Relaxed point defects in BaZnO2 (P3121)

Each is one defect in a periodic cell, named by the atoms that it adds and removes. Nearby atoms may have rearranged, and its site needn't be the most stable one. Unless it was free, the lattice is the bulk crystal's, which may come from another functional.

One O vacancy (Ba18O35Zn18, charge +2), relaxed in r2SCAN:
71
Lattice="8.8193 5.0918 0 0 10.1836 0 0 0 13.4599" pbc="T T T"
O 3.665 9.657 0.714
O 6.695 4.47 0.868
O 0.814 4.27 0.982
Ba 1.877 6.802 1.106
Ba 7.689 6.925 1.095
Ba 4.977 11.977 1.117
O 4.586 6.701 1.443
O 7.591 11.698 1.353
Zn 5.354 5.124 2.246
Zn 2.664 9.906 2.287
Zn 8.283 10.205 2.306
O 1.528 8.675 3.049
O 4.556 3.593 3.071
O 7.544 8.655 3.118
Ba 1.945 3.427 3.444
Ba 7.749 13.526 3.391
Ba 4.984 8.365 3.492
O 3.685 10.922 3.529
O 0.821 5.753 3.646
O 6.67 5.778 3.626
Zn 1.703 7.217 4.5
Zn 7.648 7.161 4.507
Zn 4.642 12.328 4.481
O 0.539 2.155 5.308
O 3.425 7.269 5.333
O 6.348 12.303 5.339
Ba 2.032 10.177 5.627
Ba 4.987 5.102 5.651
Ba 7.915 10.164 5.658
O 3.424 2.944 5.852
O 0.48 8.034 5.86
O 6.38 7.984 5.869
Zn 1.717 2.955 6.727
Zn 7.594 13.143 6.73
Zn 4.671 8.054 6.751
O 0.837 4.406 7.614
O 6.696 4.405 7.613
O 3.792 9.541 7.559
Ba 1.926 6.84 7.845
Ba 7.787 6.834 7.868
Ba 4.88 11.954 7.851
O 1.611 1.468 8.087
O 4.569 6.587 8.119
O 7.524 11.67 8.116
Zn 2.471 10.157 8.922
Zn 5.385 5.087 8.992
Zn 8.33 10.173 8.991
O 1.661 8.662 9.831
O 4.535 3.604 9.864
O 7.528 8.663 9.862
Ba 1.921 3.312 10.004
Ba 4.86 8.404 10.086
Ba 7.818 13.519 10.074
O 3.779 10.846 10.32
O 0.827 5.697 10.4
O 6.713 5.75 10.391
Zn 1.727 7.168 11.212
Zn 7.583 7.234 11.245
Zn 4.672 12.289 11.198
O 3.424 7.228 12.099
O 6.359 12.408 12.097
O 0.462 2.126 12.201
Ba 2.017 10.159 12.164
Ba 4.979 5.08 12.314
Ba 7.857 10.252 12.322
O 0.512 8.009 12.598
O 6.344 8.074 12.638
O 3.42 2.835 12.667
Zn 1.71 3.212 13.233
Zn 4.598 8.084 13.456
Zn 7.64 13.24 13.455

One O vacancy (Ba18O35Zn18, charge +1, atomic moments summing to 0.5 μB), relaxed in r2SCAN:
71
Lattice="8.8193 5.0918 0 0 10.1836 0 0 0 13.4599" pbc="T T T"
Zn 4.635 8.098 0.003
O 3.689 9.58 0.822
O 6.702 4.46 0.859
O 0.824 4.304 0.951
Ba 1.911 6.844 1.125
Ba 7.72 6.898 1.122
Ba 4.964 11.927 1.143
O 4.583 6.643 1.397
O 7.596 11.707 1.361
Zn 5.371 5.109 2.249
Zn 2.402 10.192 2.221
Zn 8.297 10.196 2.29
O 4.556 3.588 3.076
O 1.668 8.638 3.095
O 7.458 8.684 3.09
Ba 1.948 3.392 3.426
Ba 4.822 8.423 3.397
Ba 7.82 13.538 3.374
O 6.698 5.757 3.625
O 3.709 10.893 3.565
O 0.813 5.726 3.655
Zn 1.713 7.187 4.508
Zn 7.589 7.22 4.485
Zn 4.651 12.313 4.478
O 0.493 2.178 5.32
O 6.366 12.345 5.33
O 3.427 7.216 5.36
Ba 4.997 5.088 5.625
Ba 2.028 10.184 5.598
Ba 7.897 10.177 5.639
O 3.423 2.938 5.861
O 0.49 8.03 5.873
O 6.362 8.011 5.873
Zn 1.71 2.964 6.723
Zn 4.652 8.054 6.735
Zn 7.598 13.15 6.731
O 0.831 4.419 7.606
O 6.701 4.414 7.613
O 3.774 9.541 7.557
Ba 1.932 6.836 7.842
Ba 4.869 11.959 7.847
Ba 7.783 6.847 7.85
O 1.61 1.481 8.094
O 4.576 6.595 8.13
O 7.51 11.673 8.119
Zn 2.458 10.162 8.932
Zn 5.387 5.087 8.992
Zn 8.333 10.178 8.985
O 1.655 8.659 9.826
O 4.539 3.597 9.858
O 7.536 8.66 9.852
Ba 1.918 3.302 10.032
Ba 4.875 8.416 10.085
Ba 7.821 13.514 10.082
O 3.773 10.845 10.328
O 0.835 5.705 10.388
O 6.712 5.74 10.392
Zn 1.74 7.174 11.21
Zn 7.595 7.219 11.239
Zn 4.68 12.287 11.203
O 3.444 7.253 12.082
O 6.376 12.373 12.086
O 0.489 2.124 12.153
Ba 2.054 10.141 12.239
Ba 4.974 5.088 12.337
Ba 7.896 10.228 12.338
O 0.511 8.002 12.588
O 6.37 8.06 12.624
O 3.442 2.84 12.662
Zn 1.724 3.106 13.316
Zn 7.632 13.219 13.451

One Ba vacancy (Ba17O36Zn18, charge -2), relaxed in r2SCAN:
71
Lattice="8.8193 5.0918 0 0 10.1836 0 0 0 13.4599" pbc="T T T"
Zn 1.718 2.963 0.002
Zn 7.626 13.16 0.034
O 0.768 4.41 0.82
O 6.726 4.464 0.842
O 3.743 9.561 0.794
Ba 1.97 6.786 1.112
Ba 7.772 6.911 1.127
Ba 4.865 11.96 1.145
O 1.571 1.486 1.368
O 4.631 6.645 1.387
O 7.518 11.711 1.419
Zn 5.411 5.115 2.249
Zn 2.414 10.199 2.284
Zn 8.361 10.197 2.272
O 1.653 8.585 2.954
O 4.568 3.633 3.097
O 7.42 8.718 3.058
Ba 1.927 3.237 3.43
Ba 4.769 8.508 3.43
O 3.849 10.925 3.434
Ba 7.869 13.538 3.435
O 0.928 5.721 3.578
O 6.757 5.749 3.624
Zn 1.75 7.314 4.482
Zn 7.552 7.265 4.473
Zn 4.616 12.289 4.498
O 6.326 12.311 5.347
O 0.377 2.461 5.39
O 3.449 7.161 5.353
Ba 4.999 5.088 5.609
Ba 8.036 10.187 5.605
O 0.379 7.729 5.821
O 3.45 3.021 5.855
O 6.323 8.057 5.86
Zn 1.752 2.873 6.729
Zn 4.614 8.08 6.711
Zn 7.554 13.105 6.737
O 6.759 4.435 7.587
O 0.929 4.462 7.634
Ba 7.865 6.828 7.774
Ba 1.923 6.945 7.778
O 3.851 9.442 7.779
Ba 4.772 11.869 7.772
O 4.565 6.547 8.108
O 7.421 11.648 8.148
O 1.652 1.598 8.257
Zn 2.412 10.169 8.924
Zn 8.363 10.171 8.936
Zn 5.412 5.069 8.96
O 4.629 3.535 9.818
O 1.574 8.695 9.84
O 7.517 8.653 9.782
Ba 1.971 3.403 10.096
Ba 4.867 8.4 10.068
Ba 7.773 13.461 10.076
O 6.727 5.716 10.369
O 0.765 5.772 10.394
O 3.744 10.801 10.417
Zn 1.717 7.221 11.209
Zn 7.626 7.21 11.171
Zn 4.654 12.268 11.225
O 0.506 2.179 12.048
O 3.438 7.208 12.056
O 6.369 12.352 12.1
Ba 5.016 5.096 12.332
Ba 2.004 10.185 12.337
Ba 7.899 10.182 12.337
O 3.439 2.972 12.615
O 0.505 8.003 12.62
O 6.371 8.014 12.566
Zn 4.656 8.1 13.442

One Ba vacancy (Ba17O36Zn18, charge -1, atomic moments summing to 0.9 μB), loosely relaxed in r2SCAN:
71
Lattice="8.8193 5.0918 0 0 10.1836 0 0 0 13.4599" pbc="T T T"
Zn 1.722 2.969 -0.001
Zn 7.624 13.168 0.028
O 0.766 4.406 0.83
O 3.727 9.549 0.81
O 6.726 4.467 0.853
Ba 1.978 6.777 1.088
Ba 7.776 6.913 1.118
Ba 4.884 11.953 1.128
O 1.576 1.491 1.37
O 4.635 6.653 1.392
O 7.535 11.718 1.419
Zn 5.405 5.12 2.247
Zn 2.408 10.207 2.279
Zn 8.363 10.201 2.269
O 1.674 8.595 2.982
O 4.582 3.635 3.113
O 7.437 8.724 3.078
Ba 1.918 3.231 3.417
Ba 4.781 8.513 3.422
O 3.846 10.933 3.434
Ba 7.846 13.545 3.406
O 0.934 5.732 3.578
O 6.754 5.752 3.624
Zn 1.751 7.312 4.481
Zn 7.548 7.263 4.471
Zn 4.616 12.292 4.498
O 6.33 12.333 5.342
O 0.36 2.481 5.404
O 3.435 7.17 5.369
Ba 5.01 5.089 5.601
Ba 8.011 10.179 5.596
O 0.368 7.697 5.819
O 3.449 3.015 5.854
O 6.297 8.033 5.851
Zn 1.755 2.867 6.728
Zn 4.603 8.085 6.714
Zn 7.552 13.108 6.733
O 0.921 4.447 7.627
O 6.747 4.418 7.585
Ba 7.861 6.819 7.794
Ba 1.934 6.931 7.814
O 3.838 9.434 7.777
Ba 4.779 11.86 7.786
O 4.576 6.549 8.094
O 7.44 11.654 8.131
O 1.658 1.598 8.247
Zn 2.403 10.17 8.932
Zn 8.36 10.169 8.934
Zn 5.408 5.071 8.963
O 4.63 3.537 9.816
O 1.58 8.688 9.839
O 7.524 8.653 9.783
Ba 1.972 3.399 10.115
Ba 4.87 8.409 10.083
Ba 7.777 13.459 10.09
O 6.732 5.72 10.353
O 0.77 5.781 10.371
O 3.737 10.815 10.4
Zn 1.723 7.217 11.212
Zn 7.626 7.207 11.175
Zn 4.658 12.268 11.226
O 0.502 2.182 12.054
O 3.441 7.203 12.06
O 6.373 12.356 12.097
Ba 5.024 5.094 12.336
Ba 2.001 10.185 12.332
Ba 7.888 10.185 12.339
O 3.441 2.97 12.609
O 0.503 7.997 12.611
O 6.369 8.01 12.564
Zn 4.656 8.102 13.44

One Zn vacancy (Ba18O36Zn17, charge -2), relaxed in r2SCAN:
71
Lattice="8.8193 5.0918 0 0 10.1836 0 0 0 13.4599" pbc="T T T"
Zn 7.538 13.097 0.035
O 3.963 9.493 0.7
O 0.764 4.556 0.791
O 6.786 4.468 0.869
Ba 1.933 6.909 1.134
Ba 7.889 6.862 1.136
O 1.683 1.671 1.304
O 4.547 6.51 1.309
Ba 4.627 11.856 1.275
O 7.402 11.687 1.435
Zn 5.435 5.09 2.24
Zn 8.294 10.187 2.243
O 7.397 8.684 3.044
O 4.543 3.673 3.169
O 1.684 8.506 3.168
Ba 4.623 8.519 3.213
Ba 1.933 3.266 3.34
Ba 7.887 13.513 3.345
O 6.781 5.72 3.613
O 0.768 5.622 3.697
O 3.961 10.875 3.785
Zn 7.533 7.277 4.446
Zn 1.715 7.1 4.504
Zn 4.715 12.389 4.563
O 0.465 2.147 5.319
O 3.434 7.188 5.391
Ba 2.056 10.146 5.391
O 6.438 12.461 5.38
Ba 5.042 5.134 5.588
Ba 7.839 10.205 5.602
O 3.449 3.029 5.937
O 0.537 7.968 5.942
O 6.372 8.012 5.904
Zn 1.698 2.96 6.705
Zn 4.639 8.093 6.713
Zn 7.646 13.179 6.78
O 0.775 4.427 7.568
O 6.75 4.467 7.609
O 3.725 9.542 7.567
Ba 1.954 6.821 7.843
Ba 7.82 6.869 7.839
Ba 4.828 11.944 7.844
O 1.628 1.54 8.138
O 4.596 6.622 8.144
O 7.452 11.683 8.143
Zn 5.409 5.094 8.974
Zn 2.399 10.185 8.974
Zn 8.313 10.185 8.974
O 4.596 3.563 9.801
O 1.628 8.639 9.798
O 7.449 8.686 9.802
Ba 1.955 3.359 10.1
Ba 4.827 8.427 10.102
Ba 7.821 13.499 10.106
O 6.752 5.715 10.341
O 0.779 5.749 10.38
O 3.718 10.827 10.389
Zn 1.701 7.225 11.233
Zn 7.647 7.193 11.164
Zn 4.639 12.278 11.235
O 0.539 2.217 11.998
O 3.451 7.156 12.007
O 6.373 12.354 12.042
Ba 7.842 10.166 12.346
Ba 5.043 5.053 12.357
O 3.439 3 12.559
O 6.44 7.908 12.566
O 0.468 8.032 12.62
Ba 2.045 10.223 12.563
Zn 1.718 3.086 13.437
Zn 4.716 7.982 13.381

One Zn vacancy (Ba18O36Zn17, charge -1, atomic moments summing to 0.9 μB), relaxed in r2SCAN:
71
Lattice="8.8193 5.0918 0 0 10.1836 0 0 0 13.4599" pbc="T T T"
Zn 7.543 13.103 0.021
O 3.898 9.467 0.728
O 0.773 4.497 0.823
O 6.79 4.462 0.874
Ba 1.953 6.896 1.11
Ba 7.862 6.863 1.141
O 1.698 1.682 1.284
O 4.56 6.525 1.321
Ba 4.636 11.838 1.258
O 7.41 11.672 1.412
Zn 5.432 5.092 2.24
Zn 8.287 10.191 2.241
O 7.42 8.702 3.074
O 4.562 3.653 3.156
O 1.707 8.494 3.191
Ba 4.644 8.528 3.226
Ba 7.854 13.511 3.335
Ba 1.948 3.278 3.357
O 6.781 5.728 3.611
O 0.779 5.698 3.659
O 3.895 10.893 3.761
Zn 1.716 7.103 4.542
Zn 7.542 7.268 4.464
Zn 4.709 12.37 4.557
O 0.475 2.166 5.319
O 3.426 7.202 5.377
Ba 2.053 10.174 5.449
O 6.436 12.454 5.361
Ba 5.049 5.128 5.594
Ba 7.839 10.199 5.618
O 3.45 3.026 5.925
O 0.537 7.965 5.928
O 6.366 8.012 5.903
Zn 1.705 2.975 6.711
Zn 4.641 8.088 6.722
Zn 7.642 13.176 6.767
O 0.776 4.432 7.572
O 6.751 4.459 7.606
O 3.727 9.54 7.569
Ba 7.819 6.868 7.847
Ba 1.948 6.822 7.87
Ba 4.834 11.953 7.851
O 1.633 1.532 8.122
O 4.587 6.61 8.131
O 7.462 11.682 8.127
Zn 5.412 5.093 8.974
Zn 2.405 10.185 8.975
Zn 8.306 10.185 8.974
O 4.586 3.574 9.813
O 1.634 8.647 9.814
O 7.457 8.686 9.815
Ba 1.948 3.358 10.077
Ba 4.83 8.42 10.099
Ba 7.821 13.499 10.099
O 6.754 5.72 10.339
O 0.78 5.747 10.375
O 3.72 10.83 10.387
Zn 1.706 7.213 11.229
Zn 7.64 7.196 11.172
Zn 4.639 12.284 11.227
O 0.536 2.218 12.012
O 3.451 7.155 12.018
O 6.367 12.355 12.042
Ba 7.842 10.174 12.329
Ba 5.053 5.056 12.352
Ba 2.042 10.198 12.513
O 3.428 2.987 12.572
O 6.436 7.915 12.579
O 0.475 8.012 12.621
Zn 1.714 3.085 13.404
Zn 4.711 7.997 13.386

One interstitial O atom (Ba18O37Zn18, charge -2), relaxed in r2SCAN:
73
Lattice="8.8193 5.0918 0 0 10.1836 0 0 0 13.4599" pbc="T T T"
Zn 7.641 13.157 0.004
O 0.799 4.401 0.798
O 3.894 9.518 0.791
O 6.787 4.461 0.866
Ba 1.994 6.786 1.036
O 1.997 1.553 1.102
Ba 8.021 6.81 1.122
Ba 4.819 11.916 1.1
O 4.593 6.531 1.256
O 7.545 11.695 1.365
Zn 5.377 5.069 2.216
Zn 8.344 10.189 2.239
Zn 2.192 10.274 2.381
O 4.516 3.554 3.036
O 1.882 8.447 2.953
O 7.534 8.644 3.033
O 0.468 0.767 3.334
Ba 1.874 3.194 3.333
Ba 4.855 8.366 3.326
Ba 7.942 13.696 3.328
O 0.873 5.661 3.624
O 3.76 10.821 3.627
O 6.417 5.829 3.703
Zn 7.834 7.019 4.288
Zn 1.752 7.167 4.439
Zn 4.703 12.29 4.422
O 6.408 12.348 5.293
O 3.41 7.22 5.4
Ba 1.932 10.324 5.541
O 0.394 2.479 5.561
Ba 4.922 5.091 5.624
Ba 7.963 10.103 5.559
O 0.522 8.081 5.792
O 3.463 2.862 5.862
O 6.347 8.095 5.865
Zn 4.663 8.117 6.698
Zn 7.627 13.164 6.653
Zn 1.805 3.08 6.788
O 6.786 4.478 7.523
O 3.723 9.529 7.593
O 0.981 4.57 7.663
Ba 7.803 6.929 7.763
Ba 1.945 6.979 7.789
Ba 4.92 11.89 7.777
O 4.576 6.612 8.124
O 7.563 11.727 8.082
O 1.65 1.576 8.154
Zn 5.458 5.108 8.914
Zn 2.466 10.246 8.985
Zn 8.389 10.236 8.966
O 4.668 3.549 9.695
O 1.651 8.717 9.819
O 7.517 8.727 9.775
Ba 2.016 3.432 10.061
Ba 4.893 8.414 10.062
Ba 7.847 13.536 10.061
O 6.777 5.76 10.301
O 3.851 10.842 10.346
O 0.789 5.789 10.429
Zn 7.694 7.228 11.137
Zn 1.748 7.252 11.207
Zn 4.72 12.354 11.155
O 0.594 2.188 11.968
O 3.491 7.238 11.998
O 6.427 12.385 12.036
Ba 5.128 5.143 12.326
Ba 7.879 10.177 12.345
Ba 2.151 10.194 12.361
O 3.521 3.104 12.458
O 6.444 7.955 12.528
O 0.538 8.091 12.593
Zn 1.819 3.074 13.333
Zn 4.751 8.068 13.421

One interstitial O atom (Ba18O37Zn18, charge -1, atomic moments summing to 0.9 μB), relaxed in r2SCAN:
73
Lattice="8.8193 5.0918 0 0 10.1836 0 0 0 13.4599" pbc="T T T"
O 0.818 4.412 0.821
O 6.786 4.472 0.846
O 3.776 9.498 0.84
O 1.926 1.537 1.144
Ba 1.984 6.818 1.052
Ba 7.96 6.847 1.116
Ba 4.833 11.907 1.094
O 4.601 6.562 1.291
O 7.537 11.701 1.371
Zn 5.39 5.071 2.192
Zn 8.342 10.196 2.24
Zn 2.271 10.239 2.312
O 4.551 3.564 3.03
O 1.827 8.51 2.997
O 7.541 8.657 3.059
O 0.51 0.826 3.332
Ba 1.898 3.232 3.33
Ba 4.868 8.376 3.33
Ba 7.919 13.656 3.329
O 0.86 5.699 3.63
O 3.777 10.829 3.601
O 6.506 5.808 3.663
Zn 7.781 7.058 4.348
Zn 4.709 12.293 4.42
Zn 1.749 7.179 4.469
O 6.417 12.353 5.286
O 3.435 7.236 5.37
O 0.417 2.409 5.517
Ba 2.002 10.292 5.545
Ba 4.964 5.097 5.608
Ba 7.941 10.11 5.567
O 3.463 2.886 5.839
O 6.388 7.989 5.819
O 0.533 8.088 5.815
Zn 4.701 8.091 6.688
Zn 7.634 13.166 6.663
Zn 1.809 3.067 6.769
O 6.769 4.462 7.541
O 0.935 4.53 7.619
O 3.788 9.532 7.57
Ba 1.958 6.94 7.802
Ba 7.829 6.893 7.797
Ba 4.921 11.927 7.79
O 1.678 1.557 8.117
O 4.594 6.614 8.106
O 7.557 11.719 8.077
Zn 5.445 5.109 8.927
Zn 2.492 10.225 8.957
Zn 8.38 10.23 8.958
O 4.64 3.574 9.734
O 1.66 8.712 9.802
O 7.529 8.717 9.778
Ba 1.994 3.401 10.06
Ba 4.897 8.426 10.06
Ba 7.85 13.538 10.06
O 6.764 5.764 10.32
O 3.833 10.85 10.342
O 0.823 5.78 10.385
Zn 1.754 7.244 11.196
Zn 7.657 7.243 11.162
Zn 4.716 12.345 11.16
O 0.558 2.202 12.002
O 3.483 7.255 12.015
O 6.42 12.378 12.041
Ba 5.082 5.136 12.32
Ba 2.104 10.199 12.324
Ba 7.916 10.198 12.33
O 3.503 3.047 12.5
O 6.412 8.018 12.551
O 0.533 8.064 12.583
Zn 1.799 3.069 13.35
Zn 4.708 8.086 13.432
Zn 7.638 13.162 13.457

One interstitial Ba atom (Ba19O36Zn18, charge +2), loosely relaxed in r2SCAN:
73
Lattice="8.8193 5.0918 0 0 10.1836 0 0 0 13.4599" pbc="T T T"
Zn 4.786 8.032 0.043
Zn 7.571 12.907 0.193
O 6.827 4.452 0.786
O 0.841 4.306 0.941
O 3.979 9.479 1.028
O 1.445 1.209 1.082
Ba 2.075 6.767 1.266
Ba 4.885 11.966 1.26
O 4.72 6.588 1.38
Ba 7.707 7.137 1.376
O 7.428 11.605 1.58
Zn 5.494 5.073 2.246
Zn 2.414 10.145 2.19
Zn 8.424 10.195 2.357
O 4.572 3.641 3.088
O 1.716 8.637 3.128
O 7.494 8.776 3.266
Ba 1.955 3.253 3.371
Ba 7.904 13.575 3.412
Ba 4.838 8.51 3.455
O 6.759 5.785 3.646
O 3.642 10.969 3.58
O 0.976 5.694 3.664
Zn 4.673 12.339 4.478
Zn 1.757 7.199 4.55
Zn 7.576 7.244 4.592
O 6.396 12.347 5.272
O 0.502 2.171 5.386
O 3.464 7.275 5.399
Ba 4.977 5.114 5.625
Ba 2.043 10.204 5.626
Ba 7.979 10.203 5.623
O 3.459 2.949 5.851
O 0.505 8.047 5.877
O 6.399 8.057 5.977
Zn 1.758 3.029 6.709
Zn 7.573 13.154 6.656
Zn 4.681 8.065 6.778
O 6.764 4.433 7.601
O 0.979 4.531 7.588
O 3.637 9.428 7.675
Ba 7.9 6.832 7.837
Ba 4.827 11.904 7.798
Ba 1.967 6.973 7.88
O 7.476 11.613 7.98
O 1.722 1.584 8.128
O 4.584 6.576 8.161
Zn 8.42 10.21 8.892
Zn 5.497 5.137 9.002
Zn 2.411 10.252 9.06
O 7.455 8.779 9.676
O 4.713 3.621 9.854
Ba 7.711 13.27 9.854
Ba 2.069 3.457 9.997
Ba 4.899 8.443 9.989
O 1.444 9.017 10.186
O 3.987 10.921 10.226
O 0.837 5.918 10.302
O 6.824 5.755 10.473
Zn 7.568 7.483 11.073
Zn 4.8 12.373 11.202
Zn 1.7 7.329 11.313
O 0.551 2.36 11.854
O 3.487 7.387 12.069
O 6.492 12.356 12.083
Ba 4.849 5.108 12.356
Ba 8.528 5.096 12.355
Ba 2.822 10.21 12.354
Ba 8.078 10.207 12.353
O 3.484 2.828 12.63
O 6.477 8.072 12.615
O 0.553 7.833 12.872
Zn 1.701 2.883 13.402

One interstitial Zn atom (Ba18O36Zn19, charge +2), relaxed in r2SCAN:
73
Lattice="8.8193 5.0918 0 0 10.1836 0 0 0 13.4599" pbc="T T T"
Zn 1.717 2.812 0
O 6.812 4.406 0.868
O 3.723 9.342 0.899
O 1.312 4.484 0.994
Zn 3.328 4.425 1.12
Ba 7.85 6.777 1.12
Ba 1.776 7.123 1.117
Ba 5.012 11.693 1.114
O 4.285 6.194 1.254
O 7.69 11.635 1.341
O 1.602 1.395 1.369
Zn 5.534 5.011 2.243
Zn 2.49 10.178 2.299
Zn 8.442 10.164 2.291
O 4.289 3.577 2.737
O 7.587 8.608 3.022
O 1.672 8.7 3.209
Ba 4.842 8.293 3.358
Ba 7.895 13.527 3.399
Ba 1.76 3.196 3.51
O 6.635 5.742 3.632
O 3.876 10.768 3.606
O 0.807 5.713 3.725
Zn 4.61 12.318 4.419
Zn 1.729 7.161 4.546
Zn 7.574 7.198 4.5
O 6.321 12.49 5.24
O 0.428 1.998 5.42
O 3.437 7.292 5.39
Ba 4.94 5.105 5.649
Ba 7.819 10.226 5.639
Ba 2.095 10.119 5.663
O 3.376 2.941 5.771
O 6.347 8.032 5.82
O 0.48 8.01 5.896
Zn 1.688 2.95 6.72
Zn 7.581 13.186 6.714
Zn 4.683 8.098 6.763
O 0.795 4.423 7.557
O 6.65 4.42 7.572
O 3.845 9.581 7.654
Ba 1.947 6.826 7.85
Ba 7.816 6.846 7.85
Ba 4.814 12.04 7.842
O 7.43 11.652 8.046
O 1.677 1.547 8.129
O 4.601 6.621 8.143
Zn 8.299 10.185 8.936
Zn 5.431 5.112 8.981
Zn 2.444 10.216 8.986
O 1.65 8.686 9.797
O 4.594 3.64 9.92
O 7.52 8.708 9.878
Ba 7.841 13.437 10.041
Ba 1.939 3.373 10.054
Ba 4.884 8.53 10.059
O 6.88 5.722 10.284
O 0.799 5.765 10.312
O 3.668 10.958 10.467
Zn 1.762 7.186 11.151
Zn 7.628 7.225 11.197
Zn 4.686 12.355 11.266
O 3.475 7.257 11.977
O 0.534 2.221 12.071
O 6.381 12.21 12.098
Ba 5.178 5.173 12.19
Ba 1.985 10.115 12.301
Ba 8.052 10.145 12.341
O 0.454 8 12.484
O 6.399 7.922 12.672
O 3.576 3.18 12.962
Zn 4.629 7.966 13.402
Zn 7.589 13.122 13.403

One interstitial Zn atom (Ba18O36Zn19, charge +1, atomic moments summing to 0.5 μB), loosely relaxed in r2SCAN:
73
Lattice="8.8193 5.0918 0 0 10.1836 0 0 0 13.4599" pbc="T T T"
Zn 1.722 2.828 0.008
O 6.813 4.43 0.853
O 3.699 9.366 0.891
O 1.241 4.49 0.992
Zn 3.319 4.438 1.117
Ba 7.835 6.808 1.118
Ba 1.767 7.134 1.115
Ba 5.027 11.669 1.115
O 4.317 6.26 1.245
O 7.688 11.667 1.345
O 1.582 1.41 1.385
Zn 5.516 5.018 2.232
Zn 2.477 10.184 2.302
Zn 8.415 10.159 2.279
O 4.324 3.545 2.776
O 7.567 8.606 3.053
O 1.677 8.685 3.217
Ba 4.84 8.299 3.36
Ba 7.887 13.528 3.403
Ba 1.751 3.198 3.515
O 6.632 5.726 3.64
O 3.864 10.761 3.622
O 0.773 5.709 3.739
Zn 4.635 12.328 4.403
Zn 1.724 7.151 4.547
Zn 7.583 7.177 4.501
O 6.336 12.476 5.27
O 0.437 2.003 5.432
O 3.434 7.281 5.4
Ba 4.943 5.103 5.63
Ba 7.795 10.21 5.632
Ba 2.09 10.126 5.655
O 3.392 2.935 5.78
O 6.354 8.005 5.835
O 0.49 8.018 5.907
Zn 1.699 2.957 6.72
Zn 7.587 13.186 6.721
Zn 4.685 8.089 6.767
O 0.799 4.431 7.555
O 6.642 4.423 7.571
O 3.845 9.58 7.642
Ba 1.941 6.837 7.848
Ba 7.828 6.827 7.847
Ba 4.826 12.026 7.85
O 1.684 1.554 8.131
O 7.432 11.655 8.053
O 4.591 6.621 8.15
Zn 8.298 10.183 8.935
Zn 5.419 5.107 8.984
Zn 2.446 10.209 8.979
O 1.643 8.678 9.785
O 4.589 3.627 9.915
O 7.537 8.687 9.859
Ba 7.835 13.435 10.044
Ba 1.94 3.365 10.073
Ba 4.902 8.539 10.072
O 6.875 5.715 10.272
O 0.802 5.762 10.306
O 3.681 10.937 10.437
Zn 1.773 7.183 11.149
Zn 7.642 7.21 11.193
Zn 4.664 12.343 11.29
O 3.489 7.278 11.97
O 0.549 2.214 12.062
O 6.395 12.22 12.084
Ba 5.176 5.18 12.186
Ba 1.998 10.128 12.3
Ba 8.037 10.147 12.342
O 0.465 8.002 12.472
O 6.405 7.937 12.635
O 3.589 3.131 12.916
Zn 4.642 7.978 13.423
Zn 7.593 13.136 13.397

O in place of one Ba atom (Ba17O37Zn18, charge -2), loosely relaxed in r2SCAN:
72
Lattice="8.8193 5.0918 0 0 10.1836 0 0 0 13.4599" pbc="T T T"
Zn 1.671 2.911 0.002
Zn 7.642 13.158 0.073
O 3.688 9.571 0.677
O 0.697 4.311 0.864
O 6.686 4.415 0.901
Ba 1.949 6.644 1.098
Ba 4.895 11.965 1.1
Ba 7.673 6.92 1.159
O 1.428 1.382 1.301
O 4.6 6.613 1.434
O 7.537 11.686 1.444
Zn 2.245 10.005 2.039
Zn 5.376 5.079 2.311
Zn 8.354 10.168 2.327
O 1.648 8.444 2.908
O 4.543 3.553 3.122
O 7.342 8.729 3.102
O 3.697 10.862 3.115
Ba 1.91 3.066 3.456
Ba 4.691 8.514 3.485
Ba 7.884 13.542 3.451
O 0.957 5.601 3.621
O 6.751 5.747 3.635
Zn 1.744 7.217 4.487
Zn 7.518 7.281 4.497
O 3.588 10.857 4.608
Zn 4.634 12.507 4.687
O 0.35 2.459 5.426
O 3.428 7.173 5.395
O 6.389 12.368 5.364
Ba 8.012 10.184 5.64
Ba 5.057 5.204 5.693
O 0.392 7.696 5.831
O 6.293 8.035 5.897
O 3.463 3.248 6.025
Zn 4.58 8.135 6.732
Zn 1.736 2.907 6.755
Zn 7.583 13.126 6.773
O 6.804 4.455 7.642
O 0.861 4.456 7.68
Ba 1.916 6.915 7.785
Ba 7.864 6.873 7.83
O 3.83 9.452 7.827
Ba 4.762 11.871 7.804
O 4.566 6.559 8.145
O 7.401 11.658 8.17
O 1.64 1.622 8.281
Zn 2.373 10.178 8.916
Zn 5.424 5.08 8.988
Zn 8.303 10.165 8.972
O 7.423 8.679 9.821
O 4.645 3.548 9.858
O 1.574 8.686 9.858
Ba 1.979 3.444 10.099
Ba 4.816 8.404 10.101
Ba 7.752 13.435 10.097
O 6.738 5.701 10.403
O 0.71 5.768 10.425
O 3.729 10.825 10.41
Zn 1.696 7.196 11.222
Zn 7.577 7.228 11.194
Zn 4.641 12.268 11.243
O 0.485 2.235 11.995
O 3.411 7.104 12.068
O 6.348 12.351 12.144
Ba 1.925 10.205 12.254
Ba 5.048 5.064 12.35
Ba 7.859 10.162 12.359
O 3.414 2.97 12.647
O 0.503 7.986 12.645
O 6.315 7.998 12.595
Zn 4.588 8.045 13.454
